Relaxed crystal structures

Ti2RuCu2 (I4/mmm), relaxed in LDA:
{"group": "I4/mmm", "cell": {"a": 3.049, "c": 13.963}, "sites": [["Ru", "2a", 0, 0, 0], ["Ti", "4e", 0, 0, 0.394], ["Cu", "4e", 0, 0, 0.2076]]}

CuF2 (I41/amd), relaxed in r2SCAN:
{"group": "I4_1/amd", "origin": 1, "cell": {"a": 3.761, "c": 10.542}, "sites": [["Cu", "4a", 0, 0, 0], ["F", "8e", 0, 0, 0.2249]]}
